Relaxed structures from a DFT study of these cases:
- an O vacancy with added H and F near the interface of amorphous HfO2 on amorphous In2O3
- an O vacancy near the interface of amorphous HfO2 on amorphous In2O3

They can include metastable forms and reference structures, such as a clean host or a free molecule. Learned potentials proposed many of the starting structures, and made any amorphous part.

A periodic cell (FHHf40In52O157, charge +2), relaxed in HSE06:
251
Lattice="11 0 0 0 11 0 0 0 26.2338" pbc="T T T"
O 10.869 9.507 0.014
Hf 7.72 8.131 0.234
Hf 5.555 5.517 0.313
O 9.519 7.192 0.313
O 5.784 9.482 0.295
O 10.965 4.55 0.387
In 1.779 5.662 0.537
O 3.854 6.457 0.516
O 1.022 0.861 0.586
In 9.815 0.239 0.666
O 7.709 0.882 0.763
O 2.682 3.674 0.996
O 2.724 9.706 1.12
In 4.227 8.313 1.34
In 5.695 0.371 1.401
In 0.721 2.908 1.419
O 3.753 1.298 1.607
O 6.478 7.152 1.586
O 8.636 9.38 1.671
O 9.872 1.987 1.944
In 10.736 8.331 1.878
In 7.902 2.869 2.026
O 1.487 7.189 2.048
O 5.556 4.638 2.096
In 2.078 0.178 2.455
O 6.08 2.048 2.642
In 4.185 3.103 2.674
O 0.918 4.709 2.894
O 0.211 10.144 3.056
O 8.186 4.704 3.153
O 1.3 1.959 3.32
O 4.255 7.555 3.349
In 7.475 9.318 3.333
O 5.607 10.254 3.267
In 6.375 6.048 3.417
In 10.117 5.384 3.587
In 2.365 6.463 3.741
O 10.022 7.466 3.709
In 10.243 1.533 3.993
O 8.211 2.045 4.099
O 3.462 4.553 4.124
O 7.145 7.662 4.415
O 2.644 10.61 4.531
In 6.3 1.015 4.593
In 1.571 3.622 4.624
O 4.319 2.071 4.651
In 4.204 9.105 4.806
O 10.396 3.496 4.913
In 0.757 9.61 5.015
O 7.859 10.503 4.976
O 2.222 8.076 5.211
In 8.112 3.776 5.287
O 6.309 5.128 5.379
O 1.285 5.622 5.516
In 8.897 7.59 5.567
O 10.689 0.51 5.721
O 9.179 5.573 5.675
In 4.746 3.778 5.801
In 3.188 0.928 6.139
O 6.668 2.506 6.222
O 5.06 10.751 6.152
O 1.827 2.616 6.436
O 10.311 8.923 6.437
O 4.582 7.988 6.618
In 8.973 10.594 6.679
In 10.766 4.885 6.837
In 2.587 6.78 6.903
O 7.554 7.918 7.139
O 4.111 5.275 7.179
In 5.958 6.411 7.157
O 4.208 2.397 7.463
In 0.319 1.656 7.56
O 9.836 3.202 7.713
O 1.865 10.985 7.652
In 5.661 9.453 7.817
In 6.033 1.501 7.922
O 1.485 5.071 8.117
O 7.389 10.847 8.103
O 10.103 0.156 8.413
O 1.523 7.748 8.39
In 2.921 3.678 8.479
O 9.8 6.061 8.481
O 7.183 5.245 8.619
In 0.425 9.457 8.565
O 4.675 0.005 9.02
In 8.174 7.325 9.06
O 5.941 7.838 9.1
O 1.51 2.225 9.38
In 9.029 4.11 9.416
In 2.676 0.44 9.641
In 0.602 6.247 9.558
O 9.628 8.856 9.651
O 6.482 2.325 9.76
O 4.065 4.298 10.043
In 8.653 10.925 10.003
In 6.08 4.391 10.169
O 1.434 9.989 10.419
O 10.688 4.621 10.562
O 9.411 1.933 10.666
In 5.481 0.832 10.886
O 6.692 10.149 10.969
In 5.645 8.042 11.142
In 0.435 2.772 11.16
O 3.566 7.436 11.24
O 7.904 7.438 11.167
O 7.909 4.349 11.304
O 3.563 1.255 11.408
O 0.599 7.122 11.419
O 5.751 5.917 11.638
In 9.764 8.277 11.75
In 3.701 5.403 11.8
O 1.943 4.295 11.949
In 2.035 8.642 11.884
O 9.086 10.315 12.015
In 8.469 2.688 12.435
O 6.728 1.286 12.551
In 7.621 5.998 12.702
O 0.946 1.516 12.839
In 0.23 5.452 12.787
O 10.298 3.641 13.032
In 2.967 2.48 13.087
O 4.534 3.836 13.196
O 5.842 8.647 13.162
O 0.234 9.02 13.243
In 7.263 10.175 13.191
H 6.335 1.775 13.287
O 9.52 6.785 13.304
In 10.46 10.93 13.432
O 3.179 9.206 13.515
O 9.26 1.517 14.04
F 3.82 6.293 14
O 7.21 3.289 14.177
O 1.655 3.816 14.457
O 6.652 5.929 14.541
O 3.697 1.122 14.604
O 0.794 6.375 14.638
O 8.823 9.317 14.593
Hf 0.143 2.596 14.681
Hf 4.543 8.247 14.754
In 2.287 10.526 14.809
Hf 5.521 4.19 14.895
O 6.905 0.295 15.087
Hf 10.496 7.978 15.072
O 0.511 0.505 15.219
Hf 2.377 5.465 15.575
Hf 8.015 2.119 15.692
O 9.663 3.535 15.724
O 1.255 8.825 15.664
O 6.285 8.418 15.758
O 3.684 3.943 15.98
O 3.925 9.782 16.029
Hf 4.956 0.648 16.203
O 9.202 6.441 16.208
O 3.39 7.182 16.24
O 5.959 2.554 16.304
Hf 7.182 6.788 16.456
Hf 8.089 9.968 16.451
O 9.167 0.717 16.613
O 0.902 2.422 16.69
O 5.793 5.296 16.733
O 10.013 9.172 16.85
Hf 9.398 4.693 17.329
O 1.712 5.041 17.357
Hf 2.265 8.495 17.369
Hf 0.122 0.749 17.459
O 6.292 10.701 17.451
O 3.652 1.154 17.612
O 8.063 3.171 17.553
Hf 2.608 3.093 17.679
O 7.793 8.316 17.756
O 1.524 10.366 17.883
Hf 6.293 3.953 18.083
O 0.696 7.452 18.113
O 7.688 5.588 18.279
O 4.442 3.39 18.585
O 10.628 4.441 18.808
Hf 9.937 8.584 18.833
O 8.523 10.305 18.819
O 1.526 1.634 18.992
O 10.093 1.542 19.059
Hf 6.589 9.657 19.116
O 3.216 9.026 19.151
Hf 2.945 0.119 19.399
Hf 1.215 5.811 19.391
O 5.848 7.833 19.4
O 3.144 6.279 19.544
O 2.155 3.876 19.617
O 9.046 7.196 19.925
O 4.991 10.709 19.908
O 6.146 4.455 20.119
Hf 0.255 2.903 20.152
O 10.536 9.884 20.243
Hf 7.15 6.396 20.256
Hf 8.957 0.56 20.441
Hf 4.027 7.662 20.507
O 7.226 1.779 20.614
Hf 4.114 3.627 20.551
O 0.487 7.402 20.623
O 3.686 1.665 20.802
O 7.211 10.219 21.051
O 0.31 4.879 21.184
O 1.959 10.706 21.218
O 8.447 5.108 21.302
O 9.612 2.434 21.362
O 5.467 6.645 21.515
Hf 5.651 0.746 21.55
Hf 0.853 9.066 21.739
Hf 7.458 3.471 21.859
Hf 9.914 6.502 21.859
O 1.119 2.439 21.992
O 3.213 4.693 21.979
O 7.799 7.551 22.026
O 2.778 8.047 22.037
O 5.389 2.823 22.158
O 9.34 0.078 22.381
O 10.014 8.486 22.643
O 4.273 10.913 22.742
Hf 2.498 1.047 22.82
Hf 8.048 9.529 22.896
Hf 1.339 4.415 23.015
O 6.454 4.777 23.196
O 0.691 6.441 23.168
Hf 10.245 1.737 23.302
Hf 6.448 6.803 23.392
O 6.794 0.304 23.521
O 8.232 2.768 23.54
Hf 4.441 4.381 23.631
O 6.151 8.832 23.64
O 0.84 0.564 23.829
O 3.004 2.807 23.817
O 1.145 9.011 23.831
O 9.28 6.236 23.928
O 10.784 3.604 23.993
O 4.547 6.419 23.992
Hf 2.603 7.296 24.014
O 2.5 5.206 24.503
Hf 5.02 10.294 24.555
Hf 10.464 7.854 24.701
O 8.572 8.977 24.798
O 3.149 0.439 24.877
O 3.497 8.915 24.934
O 9.363 1.083 25.036
Hf 7.44 1.737 25.112
In 9.411 4.655 25.278
O 6.898 6.556 25.402
O 4.976 3.879 25.523
Hf 1.753 10.123 25.538
O 5.487 1.12 25.59
O 1.25 7.323 25.598
In 3.541 2.249 25.883
O 7.86 3.568 26.195
